Relaxed point defects in Sc2Se3 (Fddd)

Each is one defect in a periodic cell, named by the atoms that it adds and removes. Nearby atoms may have rearranged, and its site needn't be the most stable one. Unless it was free, the lattice is the bulk crystal's, which may come from another functional.

Li in place of one Sc atom (LiSc23Se36), relaxed in r2SCAN:
60
Lattice="0 -10.8794 0 0 -5.4397 11.5431 -11.5876 -5.4397 0" pbc="T T T"
Li -10.624 -14.93 0.478
Se -6.831 -12.243 1.048
Se -2.823 -12.232 1.05
Se -10.572 -12.117 0.972
Sc -6.733 -9.523 0.965
Se -10.671 -6.914 0.971
Se -6.742 -6.818 1.016
Se -2.911 -6.776 1.013
Sc -2.925 -4.07 0.968
Se -9.396 -14.954 2.772
Se -0.262 -9.522 2.774
Sc -8.789 -6.885 2.809
Sc -0.869 -6.711 2.812
Sc -0.88 -12.34 2.9
Sc -4.827 -12.239 2.877
Sc -8.773 -12.136 2.896
Se -8.646 -9.514 2.897
Se -4.837 -9.519 2.892
Sc -4.824 -6.799 2.91
Se -4.82 -4.079 2.893
Se -1.008 -4.083 2.899
Se -6.85 -6.789 4.714
Se -2.805 -6.811 4.718
Se -10.583 -17.67 4.841
Se -2.906 -12.262 4.755
Se -10.662 -12.246 4.842
Se -6.75 -12.216 4.752
Sc -6.74 -9.504 4.819
Sc -2.915 -4.094 4.819
Sc -10.619 -14.955 5.15
Sc -4.827 -12.236 6.742
Se -8.644 -9.484 6.748
Se -1.008 -4.106 6.743
Sc -8.667 -17.692 6.755
Se -8.685 -14.972 6.834
Se -4.792 -14.928 6.758
Se -4.86 -9.544 6.755
Se -0.967 -9.499 6.835
Sc -0.986 -6.78 6.759
Sc -10.626 -9.52 8.646
Se -10.581 -17.671 8.662
Se -6.774 -17.675 8.663
Sc -6.713 -14.981 8.669
Sc -2.869 -14.968 8.675
Se -10.659 -12.248 8.664
Se -6.71 -12.249 8.657
Se -2.945 -12.23 8.657
Sc -6.781 -9.509 8.674
Sc -2.945 -9.499 8.669
Se -2.878 -6.803 8.666
Sc -10.62 -14.957 8.793
Se -0.975 -14.973 10.476
Se -8.681 -9.5 10.471
Sc -8.71 -17.718 10.599
Se -8.61 -14.989 10.554
Se -4.843 -14.93 10.572
Sc -4.828 -12.236 10.575
Se -4.809 -9.541 10.576
Se -1.046 -9.483 10.552
Sc -0.942 -6.755 10.603

Li in place of one Sc atom (LiSc47Se72, charge -2), relaxed in r2SCAN:
120
Lattice="-7.7251 -5.4397 11.5431 7.7251 -5.4397 11.5431 3.8625 10.8794 11.5431" pbc="T T T"
Sc -0.957 -1.341 2.934
Se 1.001 -1.343 4.783
Sc 0.965 1.362 4.905
Se 2.909 1.296 6.74
Se -0.977 1.419 6.738
Sc 2.865 -1.34 6.786
Sc 0.993 -4.046 8.644
Li 0.971 1.334 8.635
Sc -2.891 -4.078 8.697
Sc 4.821 -4.072 8.7
Se -2.925 -1.372 8.667
Se 0.997 -1.42 8.662
Se 4.798 -1.364 8.67
Se 0.938 4.142 8.658
Se -4.864 -4.05 10.55
Se -0.927 -4.119 10.558
Se 2.876 -4.058 10.57
Se 6.805 -4.104 10.553
Sc 2.859 -1.327 10.551
Se 2.955 1.316 10.577
Se -1.023 1.404 10.578
Se 2.858 6.84 10.558
Sc -6.757 -4.079 12.54
Sc 0.973 -4.079 12.521
Sc 4.805 1.336 12.474
Sc -2.873 1.379 12.473
Sc 0.961 6.799 12.515
Se 0.997 -1.392 12.563
Se 4.791 -1.355 12.557
Se -2.94 -1.329 12.557
Se 4.874 4.048 12.556
Se 0.936 4.111 12.556
Sc -4.828 -6.788 14.424
Se -4.87 -4.081 14.446
Se -0.927 -4.082 14.442
Se 2.86 -4.083 14.446
Se 6.806 -4.078 14.445
Sc -0.968 -1.357 14.407
Sc 6.749 -1.36 14.415
Se -0.999 1.362 14.443
Se 2.932 1.363 14.44
Se 6.725 1.359 14.433
Sc 2.902 4.076 14.404
Se 2.861 6.805 14.437
Sc -0.974 -6.802 14.477
Sc -4.834 -1.365 14.472
Sc 2.91 -1.353 14.467
Sc -0.968 4.076 14.457
Sc 6.761 4.066 14.467
Se -2.932 -6.837 16.321
Se 1.005 -6.777 16.327
Se 4.789 -6.829 16.326
Se 0.925 -1.386 16.324
Se 8.657 -1.382 16.323
Se -2.859 -1.327 16.325
Se 4.861 -1.324 16.323
Sc -2.904 1.365 16.346
Sc 4.838 1.351 16.35
Se 1.006 4.106 16.322
Se 4.79 4.052 16.322
Sc 0.964 -4.079 16.378
Sc 0.973 6.797 16.357
Sc 2.903 -6.792 18.3
Se 2.857 -4.114 18.33
Se -0.925 -4.049 18.33
Sc -0.97 -1.37 18.295
Sc 6.796 -1.383 18.324
Se -1.008 1.33 18.327
Se 6.706 1.347 18.32
Se -4.787 1.397 18.322
Se 2.934 1.385 18.324
Sc 2.904 4.076 18.298
Se -0.925 6.827 18.325
Se 2.859 6.762 18.323
Se 6.814 6.81 18.319
Se 1.001 -6.801 20.211
Sc -2.979 -4.086 20.18
Sc 0.966 -4.08 20.236
Sc 4.913 -4.073 20.18
Se 0.931 -1.358 20.209
Se 4.86 -1.355 20.209
Se -2.868 -1.346 20.206
Sc 8.665 1.326 20.182
Sc -2.906 1.359 20.238
Sc 0.966 1.356 20.177
Sc 4.837 1.35 20.24
Se -2.93 4.085 20.211
Se 1.001 4.076 20.211
Se 4.792 4.071 20.211
Se 8.73 4.089 20.212
Sc 2.905 -6.79 22.128
Se 2.935 -4.112 22.081
Se -1.002 -4.047 22.08
Sc -0.973 -1.371 22.121
Sc 6.803 -1.394 22.084
Se -0.927 1.33 22.093
Se 6.783 1.338 22.111
Se 2.852 1.383 22.096
Sc 2.905 4.076 22.124
Sc 10.617 4.085 22.123
Se 1.005 -6.829 24.099
Se 4.869 -1.366 24.099
Se 0.927 -1.335 24.094
Sc 0.963 1.357 24.067
Se 1.003 4.048 24.097
Se -2.934 4.107 24.101
Se 4.788 4.104 24.104
Se 8.732 4.054 24.103
Sc 2.91 -1.371 25.943
Se 2.935 -4.08 25.976
Se -0.93 1.357 25.983
Se 2.862 1.355 25.979
Se 6.796 1.361 25.985
Sc 6.76 4.082 25.956
Se 4.794 -1.382 27.869
Se 1.012 -1.331 27.863
Sc 0.963 1.364 27.903
Sc 2.891 -1.358 29.841
Se 2.865 1.335 29.868
Sc 4.831 1.363 31.728
